Relaxed point defects in Bi3SbO8 (P-1)

Each is one defect in a periodic cell, named by the atoms that it adds and removes. Nearby atoms may have rearranged, and its site needn't be the most stable one. Unless it was free, the lattice is the bulk crystal's, which may come from another functional.

O in place of one Bi atom (Bi14O41Sb5, charge -4, atomic moments summing to 0.9 μB), loosely relaxed in r2SCAN:
60
Lattice="6.1157 5.1376 -5.3847 8.6145 -4.7006 -0.0651 -1.3319 -8.6821 -5.3172" pbc="T T T"
Bi 9.299 -6.187 -10.584
O 6.794 -3.284 -9.843
O 10.818 -9.602 -8.859
O 8.983 -4.759 -8.876
O 10.471 -6.988 -8.195
O 6.149 -5.395 -8.101
Sb 7.421 -3.908 -8.069
Sb 9.329 -8.577 -8.04
O 8.66 -2.374 -7.972
O 4.058 -6.955 -7.936
Sb 5.557 0.901 -7.882
O 13.059 -5.375 -7.767
O 5.908 -2.944 -7.219
O 12.611 -2.789 -7.241
Bi 5.925 -9.672 -7.073
O 7.777 -7.643 -7.15
Bi 10.995 -5.355 -6.944
Bi 4.288 -5.153 -6.72
Bi 8.999 -0.605 -6.733
O 3.626 -9.156 -6.358
O 10.169 -9.075 -6.339
O 8.06 -4.573 -6.27
O 6.294 0.251 -6.081
O 7.2 -11.496 -5.858
O 5.609 -6.549 -5.596
O 10.279 -2.031 -5.638
O 3.585 -1.914 -5.568
Bi 5.658 -1.764 -5.519
O 8.458 2.747 -5.541
Bi 7.692 -6.492 -5.357
Bi 12.38 -1.806 -5.408
Bi 0.911 -6.289 -5.258
O 3.063 -6.382 -5.201
O 9.754 -6.368 -5.155
O 7.752 -1.809 -5.149
O 5.856 3.002 -5.107
O 5.543 -10.411 -4.887
O 6.377 -11.543 -4.759
O 5.287 -3.749 -4.62
O 3.476 0.937 -4.473
O 7.463 -8.387 -4.396
O 9.76 0.597 -4.423
Bi 4.267 -7.756 -4.119
Bi 9.062 -3.145 -4.083
Bi 7.195 1.58 -4.142
Bi 2.448 -3.024 -3.882
O 7.444 -5.343 -3.574
O 5.554 -0.785 -3.588
O 1.025 -5.186 -3.26
O 4.594 -5.977 -2.898
Sb 5.829 -4.454 -2.825
O 2.774 -1.202 -2.76
O 7.093 -2.932 -2.672
O 9.384 -1.462 -2.699
Sb 4.073 0.274 -2.682
O 0.699 -2.73 -2.43
O 4.256 -3.536 -2.08
O 2.554 1.132 -1.797
Bi 1.129 -0.911 -1.115
O 6.332 -5.035 -0.967

O in place of one Bi atom (Bi14O41Sb5, charge -6, atomic moments summing to 0.9 μB), loosely relaxed in r2SCAN:
60
Lattice="6.1157 5.1376 -5.3847 8.6145 -4.7006 -0.0651 -1.3319 -8.6821 -5.3172" pbc="T T T"
Bi 9.289 -6.215 -10.568
O 6.864 -3.308 -9.89
O 10.752 -9.628 -8.869
O 8.981 -4.795 -8.847
O 10.374 -7.02 -8.281
Sb 9.264 -8.622 -8.055
O 6.175 -5.422 -8.089
Sb 7.409 -3.925 -8.084
O 8.638 -2.387 -7.972
O 4.045 -6.843 -7.898
Sb 5.627 0.985 -7.86
O 4.524 -0.611 -7.608
O 5.9 -3.032 -7.269
O 12.669 -2.721 -7.26
O 7.746 -7.648 -7.159
Bi 5.893 -9.675 -7.049
Bi 10.952 -5.451 -6.973
Bi 4.39 -5.027 -6.656
Bi 8.984 -0.635 -6.666
O 10.087 -9.065 -6.342
O 8.043 -4.578 -6.257
O 3.59 -9.087 -6.22
O 6.498 0.503 -6.139
O 7.172 -11.625 -5.789
O 3.39 -2.228 -5.827
O 5.608 -6.558 -5.59
O 10.324 -2.107 -5.64
Bi 5.555 -1.675 -5.62
O 8.471 2.751 -5.564
Bi 12.395 -1.807 -5.413
Bi 7.677 -6.504 -5.345
Bi 0.906 -6.279 -5.259
O 3.047 -6.323 -5.159
O 9.721 -6.326 -5.153
O 7.812 -1.824 -5.177
O 5.861 3.117 -5.095
O 5.542 -10.511 -4.765
O 6.377 -11.638 -4.669
O 5.165 -3.871 -4.605
O 9.714 0.553 -4.455
O 3.67 0.894 -4.508
O 7.457 -8.396 -4.385
Bi 7.121 1.578 -4.175
Bi 4.222 -7.755 -4.125
Bi 8.99 -3.176 -4.121
Bi 2.499 -3.03 -3.942
O 7.429 -5.326 -3.581
O 5.733 -0.629 -3.371
O 1.039 -5.148 -3.285
O 4.611 -6.034 -2.844
Sb 5.789 -4.477 -2.836
O 2.896 -1.177 -2.824
O 7.06 -2.943 -2.678
O 9.328 -1.49 -2.689
O 0.699 -2.596 -2.552
Sb 4.152 0.332 -2.625
O 4.26 -3.518 -2.066
O 2.575 1.157 -1.823
Bi 1.195 -0.898 -1.153
O 6.298 -5.022 -0.958

O in place of one Sb atom (Bi15O41Sb4, charge +1, atomic moments summing to 1.7 μB), loosely relaxed in r2SCAN:
60
Lattice="6.1157 5.1376 -5.3847 8.6145 -4.7006 -0.0651 -1.3319 -8.6821 -5.3172" pbc="T T T"
O 6.221 -3.054 -9.942
Bi 12.711 -7.094 -9.269
O 10.186 -4.543 -9.125
O 11.007 -9.288 -8.944
O 12.813 -5.346 -8.059
Sb 9.408 -8.438 -8.038
O 4.082 -6.935 -7.978
O 6.231 -5.526 -7.956
O 8.853 -2.462 -8.042
O 10.685 -6.934 -7.925
O 7.417 -4.845 -7.948
Sb 5.471 0.861 -7.938
O 5.214 -3.025 -7.204
O 7.816 -7.686 -7.058
O 12.504 -3.019 -7.105
Bi 8.921 -0.706 -6.903
Bi 6.163 -9.79 -6.822
Bi 10.92 -5.084 -6.79
Bi 4.116 -5.148 -6.664
O 7.938 -4.794 -6.687
O 3.466 -9.08 -6.275
O 1.557 -4.525 -6.294
O 6.201 0.127 -6.224
O 5.475 -6.678 -5.566
O 10.317 -1.736 -5.581
O 7.499 -10.814 -5.523
Bi 5.616 -1.858 -5.473
O 8.459 2.943 -5.467
O 5.156 -11.384 -5.442
Bi 3.118 -11.008 -5.352
O 7.732 -1.961 -5.39
Bi 12.403 -1.766 -5.42
O 3.551 -1.588 -5.399
Bi 7.603 -6.619 -5.275
Bi 0.919 -6.361 -5.31
O 9.656 -6.353 -5.187
O 3.006 -6.363 -5.115
O 5.897 2.939 -5.119
O 5.172 -3.696 -4.474
O 11.919 -3.606 -4.436
O 7.041 -8.34 -4.266
O 9.965 1.071 -4.349
Bi 7.116 1.422 -4.248
Bi 9.17 -3.021 -4.092
Bi 4.278 -7.637 -4.026
Bi 2.437 -2.899 -3.96
O 7.497 -5.154 -3.823
O 5.598 -0.667 -3.635
O 0.839 -5.267 -3.475
O 9.404 -1.237 -2.895
O 4.778 -5.925 -2.844
Sb 5.996 -4.358 -2.754
O 7.327 -2.894 -2.72
O 2.764 -1.176 -2.724
Sb 4.073 0.289 -2.722
O 0.595 -2.774 -2.52
O 4.457 -3.474 -1.85
O 2.536 1.216 -1.785
Bi 0.971 -0.914 -1.229
O 6.847 -5.192 -1.146

O in place of one Sb atom (Bi15O41Sb4, charge -1, atomic moments summing to 1.7 μB), loosely relaxed in r2SCAN:
60
Lattice="6.1157 5.1376 -5.3847 8.6145 -4.7006 -0.0651 -1.3319 -8.6821 -5.3172" pbc="T T T"
Bi 12.74 -7.183 -9.306
O 9.598 -4.7 -9
O 10.942 -9.424 -8.911
O 12.779 -5.325 -8.163
O 6.173 -5.397 -8.079
Sb 9.412 -8.467 -8.034
O 4.128 -6.944 -7.966
O 8.779 -2.394 -7.991
Sb 5.489 0.845 -7.987
O 10.764 -7.049 -7.875
O 7.354 -4.733 -7.873
O 7.865 -7.526 -7.161
O 5.333 -2.961 -7.188
O 12.535 -2.946 -7.212
Bi 8.952 -0.662 -6.869
Bi 10.929 -5.167 -6.846
Bi 6.16 -9.805 -6.721
Bi 4.237 -5.145 -6.619
O 7.656 -4.64 -6.545
O 10.073 -9.206 -6.291
O 3.447 -9.106 -6.302
O 6.158 0.15 -6.226
O 7.545 -10.972 -5.594
O 5.552 -6.57 -5.567
O 10.314 -1.822 -5.61
O 8.432 2.814 -5.554
Bi 5.641 -1.861 -5.476
Bi 12.399 -1.785 -5.44
O 3.557 -1.616 -5.419
O 5.15 -11.16 -5.296
Bi 3.089 -11.032 -5.333
Bi 7.617 -6.583 -5.302
Bi 0.985 -6.407 -5.314
O 7.75 -1.875 -5.288
O 9.667 -6.292 -5.189
O 3.065 -6.369 -5.116
O 5.891 2.927 -5.135
O 0.35 -8.271 -4.661
O 5.191 -3.69 -4.457
O 3.399 1.037 -4.452
O 7.225 -8.407 -4.415
O 10.048 0.964 -4.42
Bi 7.084 1.378 -4.262
Bi 4.247 -7.729 -3.959
Bi 9.157 -3.005 -4.045
Bi 2.417 -2.897 -3.971
O 7.507 -5.196 -3.742
O 5.609 -0.664 -3.649
O 0.857 -5.322 -3.453
O 9.38 -1.224 -2.879
O 4.736 -5.875 -2.812
O 2.762 -1.158 -2.753
Sb 5.984 -4.365 -2.736
O 7.302 -2.887 -2.669
Sb 4.091 0.304 -2.731
O 0.612 -2.787 -2.546
O 4.473 -3.411 -1.862
O 2.573 1.286 -1.889
Bi 1.042 -0.893 -1.189
O 6.769 -5.114 -1.047

O in place of one Sb atom (Bi15O41Sb4, charge -3), loosely relaxed in r2SCAN:
60
Lattice="6.1157 5.1376 -5.3847 8.6145 -4.7006 -0.0651 -1.3319 -8.6821 -5.3172" pbc="T T T"
Bi 9.229 -5.883 -10.648
Bi 12.798 -7.194 -9.31
O 10.934 -9.463 -8.904
O 9.56 -4.821 -8.92
O 5.998 -5.339 -8.172
O 12.755 -5.294 -8.235
Sb 9.408 -8.492 -8.042
O 8.806 -2.405 -7.951
O 10.801 -7.112 -7.857
O 4.086 -6.954 -7.94
O 7.334 -4.803 -7.898
O 7.852 -7.555 -7.214
O 5.354 -2.903 -7.203
O 12.549 -2.924 -7.235
Bi 10.873 -5.185 -6.931
Bi 8.943 -0.664 -6.891
Bi 6.168 -9.799 -6.695
Bi 4.298 -5.128 -6.63
O 7.492 -4.631 -6.524
O 10.031 -9.209 -6.287
O 3.425 -9.119 -6.289
O 6.128 0.137 -6.267
O 7.57 -10.952 -5.584
O 5.553 -6.52 -5.594
O 10.319 -1.822 -5.607
Bi 5.643 -1.824 -5.481
O 8.442 2.812 -5.532
Bi 7.61 -6.492 -5.375
Bi 12.402 -1.809 -5.437
O 3.561 -1.592 -5.449
O 5.181 -11.173 -5.294
Bi 1.013 -6.424 -5.312
O 7.75 -1.85 -5.261
O 9.692 -6.29 -5.211
O 3.064 -6.376 -5.106
O 5.89 2.891 -5.149
O 0.328 -8.263 -4.648
O 7.301 -8.341 -4.449
O 5.202 -3.647 -4.434
O 10.082 0.916 -4.444
O 3.382 1.025 -4.443
Bi 9.141 -3.016 -4.059
Bi 7.178 1.492 -4.115
Bi 2.435 -2.89 -4.027
Bi 4.284 -7.768 -3.939
O 7.51 -5.182 -3.701
O 5.595 -0.691 -3.625
O 0.859 -5.323 -3.466
O 9.38 -1.255 -2.876
O 4.738 -5.831 -2.797
O 2.75 -1.174 -2.768
Sb 5.987 -4.346 -2.709
Sb 4.087 0.281 -2.727
Sb -0.624 -4.287 -2.63
O 7.324 -2.88 -2.64
O 0.648 -2.802 -2.539
O 2.557 1.254 -1.887
O 4.504 -3.365 -1.821
Bi 1.03 -0.94 -1.199
O 6.783 -5.121 -1.023

O in place of one Sb atom (Bi15O41Sb4, charge -5), loosely relaxed in r2SCAN:
60
Lattice="6.1157 5.1376 -5.3847 8.6145 -4.7006 -0.0651 -1.3319 -8.6821 -5.3172" pbc="T T T"
Bi 9.156 -5.846 -10.637
Bi 12.679 -7.104 -9.506
O 10.889 -9.484 -8.908
O 9.239 -4.793 -8.895
Sb 9.361 -8.505 -8.052
O 12.913 -5.42 -8.086
O 10.688 -7.067 -7.98
O 4.053 -6.976 -7.958
O 6.102 -5.515 -7.955
O 6.614 -4.143 -8.046
O 8.72 -2.361 -7.869
O 5.543 -3.303 -7.611
O 12.56 -2.886 -7.253
O 7.86 -7.575 -7.129
Bi 6.155 -9.713 -6.85
Bi 8.954 -0.628 -6.779
Bi 10.722 -5.341 -6.709
Bi 4.243 -5.268 -6.611
O 3.342 -9.109 -6.291
O 1.514 -4.544 -6.271
O 6.227 0.384 -6.221
O 8.373 -4.569 -5.956
O 7.516 -10.806 -5.605
O 10.346 -1.885 -5.606
Bi 5.707 -1.835 -5.558
O 8.376 2.849 -5.616
O 5.567 -6.568 -5.521
O 3.501 -1.918 -5.546
Bi 0.969 -6.398 -5.387
Bi 12.397 -1.821 -5.438
O 5.123 -10.938 -5.255
Bi 7.635 -6.4 -5.324
O 9.717 -6.656 -5.194
O 3.035 -6.475 -5.083
O 7.907 -1.671 -5.091
O 5.87 3.049 -5.128
O 0.194 -8.214 -4.84
O 3.461 0.94 -4.518
O 9.999 0.916 -4.461
O 7.291 -8.3 -4.409
O 5.292 -3.786 -4.422
Bi 7.12 1.521 -4.274
Bi 9.087 -3.122 -4.144
Bi 2.538 -3.065 -3.971
Bi 4.208 -7.825 -3.813
O 5.572 -0.728 -3.596
O 0.862 -5.324 -3.501
O 7.502 -5.399 -3.428
O 2.727 -1.194 -2.863
O 9.401 -1.279 -2.832
Sb 4.081 0.235 -2.753
O 4.707 -5.871 -2.718
Sb 5.965 -4.382 -2.681
Sb -0.615 -4.276 -2.625
O 7.32 -2.926 -2.61
O 0.702 -2.819 -2.567
O 2.566 1.25 -1.954
O 4.495 -3.333 -1.815
Bi 0.972 -0.937 -1.379
O 6.646 -5.022 -0.896

O in place of one Sb atom (Bi15O41Sb4, charge +2, atomic moments summing to 0.8 μB), loosely relaxed in r2SCAN:
60
Lattice="6.1157 5.1376 -5.3847 8.6145 -4.7006 -0.0651 -1.3319 -8.6821 -5.3172" pbc="T T T"
O 6.194 -3.035 -9.864
Bi 12.612 -7.091 -9.354
O 10.238 -4.535 -9.113
O 11.023 -9.278 -8.963
O 8.787 -2.423 -8.169
Sb 9.418 -8.439 -8.05
O 4.061 -6.901 -7.964
O 10.701 -6.929 -7.954
O 12.869 -5.414 -8.046
O 6.25 -5.556 -7.923
O 7.385 -4.813 -7.926
Sb 5.468 0.85 -7.932
O 5.132 -3.101 -7.18
O 12.503 -3.071 -7.08
O 7.848 -7.696 -7.044
Bi 8.921 -0.724 -6.939
Bi 6.185 -9.77 -6.84
Bi 10.938 -5.087 -6.798
Bi 4.132 -5.164 -6.672
O 7.97 -4.803 -6.7
O 1.604 -4.52 -6.319
O 3.462 -9.051 -6.244
O 6.221 0.113 -6.215
O 5.492 -6.664 -5.588
O 10.299 -1.793 -5.625
O 5.141 -11.35 -5.477
O 7.513 -10.812 -5.545
O 8.449 2.957 -5.453
Bi 3.105 -11 -5.361
O 7.715 -2.015 -5.438
Bi 5.625 -1.847 -5.399
Bi 12.387 -1.781 -5.424
O 3.577 -1.573 -5.377
Bi 7.626 -6.615 -5.272
Bi 0.932 -6.338 -5.288
O 9.682 -6.35 -5.187
O 3.042 -6.276 -5.109
O 5.882 2.918 -5.128
O 5.163 -3.706 -4.47
O 11.882 -3.595 -4.391
O 9.977 1.068 -4.364
Bi 7.117 1.422 -4.26
O 7.018 -8.328 -4.249
Bi 4.302 -7.639 -4.056
Bi 9.169 -3.04 -4.092
Bi 2.442 -2.902 -3.943
O 7.502 -5.148 -3.822
O 5.598 -0.618 -3.601
O 0.857 -5.23 -3.479
O 9.416 -1.237 -2.918
O 4.801 -5.954 -2.836
Sb 5.996 -4.364 -2.747
O 7.308 -2.878 -2.743
O 2.759 -1.176 -2.699
Sb 4.051 0.299 -2.689
O 0.58 -2.77 -2.519
O 4.446 -3.478 -1.855
O 2.527 1.208 -1.725
Bi 0.944 -0.937 -1.231
O 6.842 -5.197 -1.138

O in place of one Sb atom (Bi15O41Sb4, charge -2, atomic moments summing to 0.9 μB), loosely relaxed in r2SCAN:
60
Lattice="6.1157 5.1376 -5.3847 8.6145 -4.7006 -0.0651 -1.3319 -8.6821 -5.3172" pbc="T T T"
Bi 9.212 -5.907 -10.67
Bi 12.789 -7.195 -9.295
O 10.934 -9.455 -8.905
O 9.524 -4.839 -8.932
O 12.767 -5.304 -8.201
O 6.108 -5.354 -8.126
Sb 9.412 -8.485 -8.041
O 4.119 -6.941 -7.955
O 8.797 -2.406 -7.971
Sb 5.494 0.851 -7.994
O 10.8 -7.102 -7.859
O 7.317 -4.726 -7.881
O 7.882 -7.496 -7.191
O 5.344 -2.902 -7.204
O 12.547 -2.929 -7.229
Bi 10.888 -5.185 -6.92
Bi 8.963 -0.664 -6.905
Bi 6.157 -9.814 -6.688
Bi 4.261 -5.148 -6.598
O 7.552 -4.587 -6.557
O 10.047 -9.202 -6.281
O 3.433 -9.124 -6.292
O 6.144 0.161 -6.227
O 7.569 -10.977 -5.584
O 5.592 -6.516 -5.615
O 10.313 -1.828 -5.612
O 8.429 2.799 -5.552
Bi 5.632 -1.835 -5.47
Bi 12.396 -1.795 -5.44
O 3.544 -1.606 -5.444
O 5.173 -11.15 -5.265
Bi 7.609 -6.552 -5.327
Bi 1.013 -6.409 -5.311
O 7.739 -1.856 -5.269
O 9.657 -6.267 -5.208
O 3.078 -6.377 -5.106
O 5.889 2.921 -5.137
O 0.355 -8.278 -4.67
O 7.3 -8.393 -4.444
O 5.185 -3.665 -4.45
O 10.068 0.91 -4.441
O 3.411 1.031 -4.449
Bi 7.101 1.405 -4.238
Bi 9.141 -3.001 -4.052
Bi 2.414 -2.882 -3.998
Bi 4.256 -7.821 -3.938
O 7.505 -5.184 -3.741
O 5.606 -0.663 -3.641
O 0.859 -5.331 -3.445
O 9.382 -1.239 -2.864
O 4.734 -5.848 -2.808
O 2.756 -1.155 -2.768
Sb 5.975 -4.363 -2.724
O 7.299 -2.887 -2.652
Sb 4.094 0.301 -2.72
O 0.635 -2.796 -2.539
O 2.577 1.277 -1.881
O 4.49 -3.379 -1.836
Bi 1.052 -0.901 -1.187
O 6.77 -5.114 -1.033

O in place of one Sb atom (Bi15O41Sb4, charge -4, atomic moments summing to 0.9 μB), loosely relaxed in r2SCAN:
60
Lattice="6.1157 5.1376 -5.3847 8.6145 -4.7006 -0.0651 -1.3319 -8.6821 -5.3172" pbc="T T T"
Bi 9.136 -5.858 -10.654
Bi 12.607 -7.058 -9.532
O 10.882 -9.474 -8.91
O 9.248 -4.787 -8.923
Sb 9.349 -8.508 -8.055
O 12.917 -5.424 -8.083
O 6.652 -4.138 -8.082
O 10.668 -7.059 -7.968
O 4.074 -6.964 -7.954
O 6.177 -5.449 -7.927
O 8.709 -2.348 -7.91
O 5.695 -3.275 -7.626
O 12.571 -2.885 -7.238
O 7.857 -7.58 -7.12
Bi 6.177 -9.701 -6.861
Bi 8.979 -0.634 -6.792
Bi 10.705 -5.34 -6.691
Bi 4.208 -5.284 -6.582
O 3.348 -9.111 -6.287
O 1.5 -4.548 -6.264
O 6.239 0.364 -6.202
O 8.337 -4.578 -5.96
O 7.515 -10.825 -5.613
O 10.339 -1.914 -5.621
O 8.36 2.829 -5.62
O 5.572 -6.555 -5.549
O 3.5 -1.907 -5.526
Bi 5.694 -1.839 -5.498
Bi 0.965 -6.397 -5.377
Bi 12.39 -1.818 -5.428
O 5.114 -10.928 -5.256
Bi 7.632 -6.42 -5.302
O 9.72 -6.629 -5.166
O 3.036 -6.473 -5.093
O 7.884 -1.692 -5.115
O 5.868 3.039 -5.112
O 0.203 -8.239 -4.869
O 3.476 0.946 -4.508
O 9.997 0.909 -4.47
O 7.285 -8.317 -4.413
O 5.293 -3.779 -4.419
Bi 7.086 1.447 -4.358
Bi 9.068 -3.142 -4.155
Bi 2.525 -3.06 -3.945
Bi 4.2 -7.856 -3.82
O 5.581 -0.704 -3.605
O 0.86 -5.326 -3.495
O 7.505 -5.401 -3.424
O 9.39 -1.281 -2.845
O 2.738 -1.187 -2.84
O 4.713 -5.871 -2.718
Sb 5.973 -4.389 -2.673
Sb 4.079 0.257 -2.737
Sb -0.619 -4.277 -2.624
O 7.307 -2.918 -2.618
O 0.693 -2.827 -2.556
O 2.573 1.279 -1.947
O 4.492 -3.338 -1.816
Bi 0.973 -0.921 -1.367
O 6.645 -5.014 -0.876

One O vacancy (Bi30O79Sb10, charge +2), relaxed in r2SCAN:
119
Lattice="-11.3602 -4.5314 0.0926 -4.7837 3.5445 10.7019 -5.7871 5.8003 -10.6243" pbc="T T T"
O -15.241 1.667 -9.624
O -8.275 4.603 -8.776
O -11.132 4.061 -8.03
Sb -14.523 0.951 -7.895
Sb -9.818 5.527 -7.919
O -13.222 2.431 -7.785
O -9.405 1.855 -7.075
O -16.098 1.94 -7.03
Bi -12.897 4.231 -6.588
Bi -6.319 4.151 -6.643
O -9.147 4.832 -6.165
O -13.864 0.267 -6.14
O -4.981 2.864 -5.517
O -11.613 2.911 -5.446
Bi -9.538 2.937 -5.258
Bi -2.905 2.901 -5.306
Bi -16.066 3.001 -5.202
O -7.467 2.981 -5.053
O -14.06 3.048 -4.981
O -9.985 1.078 -4.307
O -16.739 1.182 -4.334
O -11.892 5.69 -4.322
Bi -12.754 1.706 -3.86
Bi -6.146 1.669 -3.94
Bi -8.281 6.269 -3.843
O -9.65 4.142 -3.464
O -14.444 -0.493 -3.427
O -16.463 4.059 -3.439
O -5.906 3.492 -2.759
O -10.604 -1.097 -2.665
O -12.528 3.512 -2.678
Sb -9.273 0.361 -2.573
O -19.259 3.598 -2.645
Sb -11.242 4.99 -2.558
Sb -15.967 0.432 -2.543
O -7.961 1.83 -2.481
O -14.666 1.915 -2.481
O -9.944 6.508 -2.479
O -12.681 -2.751 -2.428
O -4.164 1.248 -1.794
O -10.815 1.32 -1.719
O -17.512 1.365 -1.694
O -12.765 5.95 -1.718
Bi -5.77 -1.04 -1.307
Bi -7.697 3.612 -1.258
Bi -14.367 3.705 -1.253
Bi -12.411 -0.959 -1.216
Bi -9.662 8.333 -1.217
O -15.283 -0.28 -0.786
O -8.593 -0.34 -0.822
O -10.523 4.295 -0.832
O -17.223 4.353 -0.815
O -8.35 6.963 -0.163
O -11.104 -2.267 -0.094
O -6.373 2.312 -0.137
O -13.043 2.395 -0.148
O -15.009 7.007 -0.109
Bi -4.297 2.331 0.008
Bi -9.02 -2.224 0.098
Bi -10.958 2.402 0.096
Bi -17.632 2.47 0.116
Bi -12.927 7.057 0.098
O -6.94 -2.214 0.281
O -8.882 2.432 0.312
O -15.552 2.531 0.314
O -10.845 7.083 0.294
O -13.596 -2.109 0.399
O -6.66 5.087 0.933
O -11.43 0.506 1.01
O -4.699 0.459 0.968
O -13.342 5.163 1.014
Bi -7.581 1.114 1.428
Bi -14.197 1.24 1.399
Bi -9.537 5.773 1.413
Bi -12.255 -3.429 1.5
Bi -16.179 5.811 1.458
O -9.21 -1.155 1.916
O -4.442 3.39 1.907
O -17.776 3.55 1.941
O -11.118 3.5 1.9
O -7.306 2.919 2.62
O -13.981 2.991 2.641
O -9.278 7.58 2.619
Sb -6.031 4.415 2.691
O -12.067 -1.681 2.776
Sb -10.754 -0.199 2.769
Sb -12.658 4.449 2.764
O -2.714 1.2 2.895
O -16.03 1.305 2.904
O -9.406 1.255 2.872
O -11.338 5.913 2.861
O -5.556 0.696 3.577
O -12.258 0.806 3.596
O -7.533 5.345 3.579
Bi -14.29 -1.368 3.823
Bi -15.798 3.114 4.1
Bi -9.15 3.065 4.06
O -5.229 3.646 4.401
O -10.033 -0.891 4.532
O -11.971 3.745 4.512
O -14.479 1.822 5.23
O -7.796 1.766 5.178
Bi -12.395 1.849 5.43
Bi -5.724 1.777 5.4
O -3.58 1.87 5.51
O -10.309 1.893 5.638
O -16.972 1.941 5.692
O -12.834 -0.039 6.346
O -8.09 4.551 6.309
Bi -8.983 0.596 6.746
Bi -15.624 0.66 6.842
O -5.852 2.91 7.181
O -12.541 2.939 7.256
O -8.718 2.371 7.953
Sb -12.164 -0.732 8.088
Sb -7.405 3.846 8.053
O -10.81 0.705 8.19
O -13.686 0.207 8.985
O -6.714 3.14 9.795
